Relaxed surfaces of MgSc2Se4 (Fd-3m)

Miller indices refer to the conventional cell with roughly a = 11.1 Å. A slab's termination, or an adsorbate's site, needn't be the most stable one. Unless it was free, the lattice is the bulk crystal's, which may come from another functional.

A (310) slab (12 Mg, 24 Sc and 48 Se atoms), relaxed in r2SCAN+rVV10 with the first 34 atoms held:
84
Lattice="11.1349 0 0 0 17.6058 0 0 0 25.5676" pbc="T T F"
Sc 5.567 0 11.023
Se 2.866 0.104 10.971
Sc 0 8.803 11.023
Se 2.701 8.907 10.971
Se 8.434 8.699 11.075
Se 8.269 17.502 11.075
Se 5.485 2.589 11.799
Se 0.082 11.392 11.799
Sc 2.784 2.641 11.904
Mg 4.176 7.042 11.904
Sc 2.784 11.444 11.904
Mg 1.392 15.845 11.904
Se 0.082 2.693 12.008
Se 5.485 11.496 12.008
Se 8.434 5.386 12.732
Se 8.269 14.189 12.732
Se 2.701 5.178 12.836
Sc 0 5.282 12.784
Se 2.866 13.98 12.836
Sc 5.567 14.085 12.784
Se 11.053 7.871 13.56
Se 5.65 16.673 13.56
Mg 6.959 3.521 13.664
Sc 8.351 7.923 13.664
Mg 9.743 12.324 13.664
Sc 8.351 16.725 13.664
Se 5.65 7.975 13.768
Se 11.053 16.778 13.768
Sc 0 1.761 14.544
Se 2.701 1.865 14.492
Sc 5.567 10.563 14.544
Se 2.866 10.668 14.492
Se 8.434 1.656 14.596
Se 8.269 10.459 14.596
Se 3.169 7.513 7.208
Se 8.008 7.181 7.561
Se 0.291 0.878 8.063
Sc 5.67 7.724 8.084
Se 5.393 10.313 8.298
Se 5.338 0.923 8.446
Se 0.065 9.816 8.517
Sc 2.657 9.771 8.532
Sc 2.657 1.159 8.623
Mg 2.028 5.946 8.794
Se 8.387 12.615 9
Se 8.269 3.6 9.133
Se 2.975 3.644 9.311
Se 2.593 12.345 9.285
Sc 5.724 3.325 9.362
Sc 11.009 12.347 9.431
Mg 5.105 12.665 9.448
Mg 9.902 1.73 9.877
Sc 8.343 6.107 9.885
Se 11.047 14.913 9.982
Se 5.611 6.053 10.071
Mg 7.272 10.611 10.061
Se 11.092 6.227 10.216
Se 5.714 15 10.189
Sc 8.476 14.934 10.281
Sc 2.908 4.432 15.286
Se 0.147 4.367 15.379
Se 5.525 13.139 15.352
Mg 1.704 8.756 15.506
Se 0.043 13.314 15.497
Se 5.48 4.453 15.586
Mg 4.335 0.031 15.69
Sc 2.776 13.259 15.682
Mg 10.673 6.701 16.12
Sc 5.441 7.019 16.136
Sc 0.157 16.041 16.206
Se 8.161 7.021 16.283
Se 8.543 15.722 16.256
Se 2.701 15.767 16.434
Se 2.819 6.751 16.567
Mg 7.595 13.421 16.774
Sc 8.224 0.601 16.944
Sc 8.224 9.595 17.036
Se 10.905 0.838 17.122
Se 5.632 9.55 17.051
Se 10.96 9.054 17.27
Se 5.858 0.883 17.505
Sc 0.102 11.642 17.483
Se 2.441 12.185 18.006
Se 8.737 11.853 18.359

A (210) slab (10 Mg, 20 Sc and 40 Se atoms), relaxed in r2SCAN+rVV10 with the first 22 atoms held:
70
Lattice="11.1349 0 0 -5.5674 12.4492 0 0 0 27.4965" pbc="T T F"
Mg 4.176 6.847 11.844
Se 8.434 5.09 12.43
Se 0.082 11.167 12.356
Se 2.701 4.869 12.503
Sc 0 4.98 12.466
Sc 2.784 11.204 12.466
Se 5.485 11.241 12.577
Mg 6.959 3.112 13.089
Se -0.082 7.433 13.601
Se 8.434 1.134 13.748
Sc 0 1.245 13.711
Se 2.701 1.355 13.675
Sc -2.784 7.469 13.711
Se 5.65 7.506 13.822
Mg -1.392 11.827 14.334
Se 0.082 3.698 14.846
Se 2.866 10.07 14.919
Sc 2.784 3.735 14.956
Se -2.866 9.849 14.993
Sc 5.567 9.959 14.956
Se 5.485 3.772 15.067
Mg 1.392 8.092 15.579
Se 3.124 7.83 7.25
Se -3.041 7.574 7.454
Sc 5.683 8.059 7.88
Se 8.041 3.915 8.426
Se 5.358 10.438 8.619
Se 3.1 3.687 8.663
Mg 2.134 6.006 8.653
Se 0.124 9.948 8.792
Sc 2.768 9.888 8.893
Sc 5.589 3.988 9.21
Sc -2.709 6.358 9.648
Se 2.926 0.185 9.789
Se 5.716 6.429 9.949
Mg 9.07 2.279 9.982
Se -0.024 6.224 10.013
Se 2.592 12.375 9.967
Sc -0.107 12.199 10.052
Mg -4.1 10.695 10.525
Se 5.515 2.326 11.147
Sc 2.775 2.437 11.101
Sc -0.059 8.691 11.157
Se 2.674 8.789 11.246
Se 0.074 2.507 11.304
Se -2.714 8.615 11.259
Se 2.9 6.144 16.15
Sc 2.772 12.439 16.128
Se 5.665 0.215 16.179
Se 5.512 12.394 16.204
Sc 5.641 6.186 16.298
Se -2.8 6.34 16.252
Mg -1.09 4.496 17.07
Se 2.958 2.494 17.347
Sc -2.684 8.839 17.34
Se 8.388 2.411 17.421
Se 5.701 8.682 17.398
Sc 5.661 2.608 17.582
Se -0.105 8.792 17.592
Mg 1.412 0.805 18.364
Sc 2.7 4.853 18.379
Se 2.555 11.047 18.436
Sc -0.163 11.314 18.371
Mg 5.149 10.868 18.571
Se 5.354 4.99 18.676
Se -2.763 11.062 18.762
Se 0.337 4.808 19.095
Sc 8.398 0.915 19.511
Se 5.824 1.096 19.835
Se 10.855 0.394 20.206

A (311) slab (16 Mg, 32 Sc and 64 Se atoms), relaxed in r2SCAN+rVV10:
112
Lattice="13.6374 0 0 4.5458 15.0767 0 0 0 28.3292" pbc="T T F"
Sc 8.33 7.769 7.882
Se 11.504 13.004 7.941
Se 8.048 1.641 7.952
Se 1.388 1.645 8.107
Se 3.711 9.157 8.143
Se 9.294 5.536 8.161
Se 10.369 9.096 8.162
Se 4.624 13.044 8.422
Se 2.333 5.422 8.453
Sc 13.098 14.55 9.069
Mg 15.212 9.879 9.217
Mg 12.911 2.194 9.259
Sc 11.264 6.885 9.346
Sc 3.271 3.032 9.359
Mg 7.97 3.572 9.425
Sc 4.286 6.848 9.363
Sc 5.458 10.79 9.356
Mg 10.337 11.469 9.42
Sc 6.709 14.504 9.354
Se 4.413 0.718 9.722
Se 6.668 8.276 9.738
Se 5.53 4.527 9.946
Se 7.78 12.023 9.946
Se 11.142 0.587 9.955
Se 12.444 4.586 9.991
Se 13.533 8.126 9.987
Se 14.672 12.196 9.954
Sc 16.922 13.433 10.689
Sc 14.729 5.802 10.75
Se 2.268 3.549 11.712
Se 3.318 7.077 11.724
Se 10.322 7.165 11.725
Se 4.513 11.134 11.707
Se 5.574 14.631 11.693
Se 12.523 14.727 11.692
Se 9.127 3.45 11.77
Se 11.379 10.926 11.76
Mg 5.539 0.386 11.938
Mg 7.884 7.904 12.005
Sc 10.164 1.039 12.415
Sc 13.578 12.364 12.4
Sc 4.597 4.747 12.506
Sc 11.338 4.753 12.515
Sc 12.498 8.615 12.502
Sc 6.853 12.361 12.498
Mg 3.389 9.273 13.036
Mg 1.145 1.694 13.061
Se 15.77 13.747 13.129
Se 13.531 6.201 13.154
Se 12.348 2.423 13.325
Se 14.614 10.006 13.326
Se 5.683 2.508 13.412
Se 6.754 6.075 13.388
Se 7.94 10.058 13.376
Se 9.018 13.616 13.4
Sc 7.956 3.743 14.174
Sc 10.228 11.334 14.156
Se 9.166 1.46 14.929
Se 11.429 9.002 14.941
Se 12.5 12.569 14.917
Se 10.243 5.018 14.953
Se 3.569 5.07 15.003
Se 5.836 12.654 15.004
Se 2.413 1.33 15.201
Se 4.652 8.876 15.175
Mg 14.794 5.803 15.294
Mg 17.038 13.383 15.268
Sc 11.331 2.715 15.831
Sc 5.685 6.462 15.827
Sc 6.845 10.324 15.814
Sc 13.586 10.329 15.823
Sc 4.606 2.713 15.929
Sc 8.019 14.037 15.914
Mg 10.3 7.172 16.325
Mg 12.644 14.691 16.391
Se 5.66 0.349 16.637
Se 12.609 0.446 16.636
Se 13.67 3.943 16.622
Se 6.804 4.151 16.57
Se 7.861 7.912 16.605
Se 14.866 8 16.605
Se 15.915 11.528 16.617
Se 9.056 11.626 16.559
Sc 1.261 1.644 17.64
Sc 3.454 9.275 17.579
Se 4.65 6.951 18.342
Se 5.739 10.491 18.338
Se 3.511 2.881 18.375
Se 10.403 3.054 18.383
Se 12.653 10.55 18.383
Se 7.041 14.49 18.374
Se 11.515 6.801 18.591
Se 13.77 14.359 18.607
Mg 7.846 3.608 18.909
Mg 10.213 11.504 18.904
Sc 11.475 0.573 18.975
Sc 12.725 4.286 18.974
Sc 6.919 8.192 18.983
Sc 13.897 8.229 18.966
Sc 14.912 12.045 18.97
Mg 2.971 5.198 19.113
Mg 5.272 12.883 19.07
Sc 5.085 0.527 19.26
Se 13.559 2.033 19.907
Se 15.851 9.655 19.876
Se 14.472 5.919 20.186
Se 7.815 5.98 20.167
Se 8.889 9.541 20.168
Se 16.795 13.432 20.222
Se 6.679 2.073 20.388
Sc 9.853 7.308 20.447
Se 10.135 13.436 20.377

A (100) slab (12 Mg, 24 Sc and 48 Se atoms), relaxed in r2SCAN+rVV10 with the first 30 atoms held:
84
Lattice="7.8735 0 0 0 15.7471 0 0 0 31.6023" pbc="T T F"
Mg 3.937 5.905 13.017
Mg 3.937 13.779 13.017
Se 1.852 1.968 14.327
Se 6.022 1.968 14.327
Se 1.852 9.842 14.327
Se 6.022 9.842 14.327
Sc 0 0 14.409
Sc 0 3.937 14.409
Sc 0 7.874 14.409
Sc 0 11.81 14.409
Se 1.852 5.905 14.492
Se 6.022 5.905 14.492
Se 1.852 13.779 14.492
Se 6.022 13.779 14.492
Mg 3.937 1.968 15.801
Mg 3.937 9.842 15.801
Se 0 4.053 17.111
Se 0 7.757 17.111
Se 0 11.927 17.111
Se 0 15.631 17.111
Sc 1.968 5.905 17.193
Sc 5.905 5.905 17.193
Sc 1.968 13.779 17.193
Sc 5.905 13.779 17.193
Se 3.937 4.053 17.275
Se 3.937 7.757 17.275
Se 3.937 11.927 17.275
Se 3.937 15.631 17.275
Mg 0 1.968 18.585
Mg 0 9.842 18.585
Se 2.184 5.905 8.66
Se 5.69 5.905 8.661
Se 1.993 13.779 8.655
Se 5.88 13.779 8.655
Se 2.077 1.829 8.899
Se 5.795 1.829 8.899
Se 2.078 9.982 8.899
Se 5.795 9.981 8.899
Sc 3.937 3.985 9.067
Sc 3.937 7.826 9.067
Mg -0.001 11.907 9.128
Sc 3.937 11.903 9.126
Mg 0 15.65 9.128
Sc 3.937 15.654 9.126
Mg 0 5.905 10.013
Sc 1.897 1.967 11.614
Sc 5.976 1.967 11.614
Se 3.936 3.776 11.633
Se 3.936 8.034 11.633
Sc 1.897 9.844 11.614
Sc 5.976 9.843 11.614
Se 7.873 0.065 11.708
Se 3.937 0.152 11.683
Se 0 3.864 11.676
Se 0 7.946 11.676
Se 3.937 11.658 11.683
Se 7.873 11.746 11.708
Se 2.172 13.779 19.844
Se 2.104 1.92 19.947
Se 5.742 1.999 19.924
Se 1.996 5.906 19.921
Se 5.797 5.905 19.942
Se 5.742 9.813 19.923
Se 2.104 9.891 19.947
Sc 3.983 11.817 19.978
Se 5.902 13.779 19.999
Sc 3.983 15.741 19.978
Sc 3.892 4.009 20.058
Sc 3.892 7.802 20.057
Mg 0.343 13.778 21.493
Mg 7.843 5.906 21.621
Sc 1.849 1.915 22.515
Sc 5.87 1.998 22.505
Sc 5.871 9.814 22.505
Sc 1.851 9.896 22.515
Se 3.908 0.063 22.7
Se 3.828 3.675 22.696
Se 3.83 8.136 22.696
Se 3.909 11.749 22.7
Mg 5.536 13.779 22.731
Se 7.839 3.674 22.934
Se 7.84 8.138 22.933
Se 7.669 0.022 22.983
Se 7.67 11.789 22.984
